Relaxed surfaces of InScTe2 (R-3m)

Miller indices refer to the conventional cell with roughly a = 4.2 Å, c = 23.2 Å. A slab's termination, or an adsorbate's site, needn't be the most stable one. Unless it was free, the lattice is the bulk crystal's, which may come from another functional.

A (01-12) slab (4 In, 4 Sc and 8 Te atoms), relaxed in r2SCAN+rVV10:
16
Lattice="4.1983 0 0 0 8.2537 0 0 0 28.6257" pbc="T T F"
Te 0 1.255 7.45
In 0 6.753 8.665
Sc 2.099 1.89 9.264
Te 0 3.291 10.813
Te 2.099 7.826 10.909
Sc 0 0.951 12.58
In 2.099 4.959 12.594
Te 2.099 2.121 14.224
Te 0 6.913 14.401
In 0 4.075 16.032
Sc 2.099 8.083 16.046
Te 0 1.207 17.717
Te 2.099 5.743 17.812
Sc 0 7.143 19.362
In 2.099 2.28 19.961
Te 2.099 7.778 21.176

A (20-25) slab (14 In, 14 Sc and 28 Te atoms), relaxed in r2SCAN+rVV10:
56
Lattice="8.3965 0 0 -2.0991 16.903 0 0 0 26.7794" pbc="T T F"
In 0 0.434 7.225
Te 2.092 2.679 7.645
Te 6.304 2.677 7.648
Sc 0 4.427 8.574
Sc 4.198 4.458 8.582
Te 2.104 6.466 8.817
Te 6.293 6.466 8.814
In -0.001 9.092 9.097
In 4.198 9.057 9.112
Te 2.098 11.737 9.386
Te 6.299 11.738 9.397
Sc 0.005 13.532 10.273
Sc 4.193 13.532 10.272
Te 6.297 15.58 10.45
Te 2.1 15.555 10.502
In 2.14 1.342 10.567
In 6.257 1.34 10.569
Te 0 3.784 11.307
Te 4.198 3.797 11.299
Sc 2.091 5.853 11.694
Sc 6.305 5.855 11.693
Te 4.198 7.842 12.189
Te 0 7.851 12.18
In 2.103 10.51 12.352
In 6.294 10.507 12.35
Te -0.006 12.918 13.02
Te 4.204 12.921 13.019
Sc 2.098 14.948 13.384
Sc 6.298 14.969 13.396
Te 2.105 0.096 13.759
Te 6.292 0.093 13.761
In -0.004 2.503 14.427
In 4.202 2.506 14.429
Te 2.099 5.162 14.6
Te 6.298 5.172 14.591
Sc 0.008 7.16 15.086
Sc 4.19 7.158 15.086
Te 2.099 9.23 15.473
Te 6.298 9.216 15.48
In -0.041 11.672 16.213
In 4.239 11.673 16.21
Te 2.1 14.337 16.33
Te 6.297 14.361 16.278
Sc -0.005 16.384 16.507
Sc 4.203 16.384 16.508
Te 0.001 1.277 17.393
Te 4.197 1.276 17.382
In 2.1 3.921 17.682
In 6.298 3.957 17.668
Te -0.005 6.548 17.963
Te 4.203 6.548 17.966
Sc 2.1 8.587 18.205
Sc 6.297 8.556 18.197
Te 0.007 10.335 19.134
Te 4.191 10.337 19.131
In 2.099 12.579 19.555

A (10-11) slab (8 In, 8 Sc and 16 Te atoms), relaxed in r2SCAN+rVV10:
32
Lattice="8.2537 0 0 2.1354 8.1204 0 0 0 29.2746" pbc="T T F"
In 2.59 8.012 7.327
Te 3.008 1.373 8.267
Te 4.067 5.45 8.264
Sc 5.093 3.011 9.47
Sc 6.122 7.065 9.46
Te 6.451 0.48 10.091
Te 7.479 4.543 10.125
In 1.144 1.913 10.857
In 2.204 5.89 10.858
Te 3.945 3.298 11.99
Te 4.995 7.376 12
Sc 6.319 4.859 12.843
Sc 5.257 0.78 12.854
Te 7.511 2.367 13.802
Te 8.591 6.423 13.796
In 2.137 3.772 14.638
In 3.201 7.847 14.636
Te 3.946 1.132 15.472
Te 5.001 5.196 15.479
Sc 6.2 2.719 16.42
Sc 7.273 6.761 16.431
Te 7.512 0.201 17.285
Te 8.598 4.243 17.275
In 2.059 1.586 18.418
In 3.135 5.729 18.417
Te 5.006 3.019 19.184
Te 6.113 7.077 19.15
Sc 6.364 0.488 19.805
Sc 7.471 4.554 19.815
Te 8.449 2.125 21.007
Te 9.525 6.169 21.011
In 2.748 3.607 21.947

A (21-34) slab (8 In, 8 Sc and 16 Te atoms), relaxed in r2SCAN+rVV10:
32
Lattice="8.2537 0 0 2.1354 10.9003 0 0 0 24.4058" pbc="T T F"
Te 3.039 7.4 7.318
In 9.483 10.202 7.377
Te 5.142 2.346 7.464
Sc 4.232 4.934 8
Te 1.764 0.337 8.683
In 7.842 3.21 8.731
Te 6.504 6.101 9.049
Sc 5.001 8.632 9.066
In 9.525 7.068 9.967
Sc 4.077 1.609 10.069
Te 7.471 9.87 10.104
Te 2.824 4.287 10.3
In 0.175 0.04 11.391
Te 6.395 2.76 11.594
Sc 5.185 5.412 11.634
Te 3.884 8.099 11.589
Te 2.926 1.074 12.812
Te 7.573 6.635 12.817
Sc 6.272 9.322 12.772
In 0.893 3.793 13.015
Te 8.633 10.447 14.105
Sc 5.245 2.224 14.337
Te 3.986 4.864 14.302
In 1.932 7.665 14.439
Sc 6.456 6.102 15.34
Te 4.953 8.632 15.357
In 1.479 0.623 15.674
Te 7.557 3.496 15.723
Sc 7.225 9.8 16.406
Te 4.179 1.487 16.942
In 1.974 4.531 17.028
Te 8.418 7.334 17.088

A (12-38) slab (9 In, 9 Sc and 18 Te atoms), relaxed in r2SCAN+rVV10:
36
Lattice="9.2601 0 0 -3.8067 10.4348 0 0 0 27.1104" pbc="T T F"
Te 6.714 5.73 7.496
In 4.188 4.15 8.283
Te 4.531 9.167 8.639
Sc -1.146 3.89 9.046
Te 1.021 2.17 9.617
In 2.097 7.735 9.633
Sc 6.14 7.226 9.904
Te 6.109 2.217 9.966
Sc 8.325 0.414 10.956
In 3.523 0.475 10.966
Te -0.945 5.64 11.152
Te 4.114 5.711 11.184
In 1.544 3.885 12.17
Te -2.797 9.066 12.179
Sc 6.249 3.943 12.392
Te 2.379 9.3 12.393
Te 8.359 2.237 13.496
Te 4.194 2.343 13.615
In -0.257 7.507 13.555
Sc 4.373 7.507 13.555
Sc 6.304 0.637 14.719
Te 6.368 5.714 14.717
In 1.749 0.695 14.94
Te 2.284 5.949 14.932
Te 4.633 9.304 15.926
Te 0.431 9.375 15.958
In -0.23 4.105 16.144
Sc 4.228 4.166 16.155
Te 6.444 2.362 17.145
Sc 2.606 7.789 17.206
Te 2.272 2.41 17.493
In -2.611 7.28 17.477
Sc 4.439 0.689 18.064
Te 4.216 5.847 18.471
In 8.365 0.429 18.828
Te 2.032 9.285 19.615
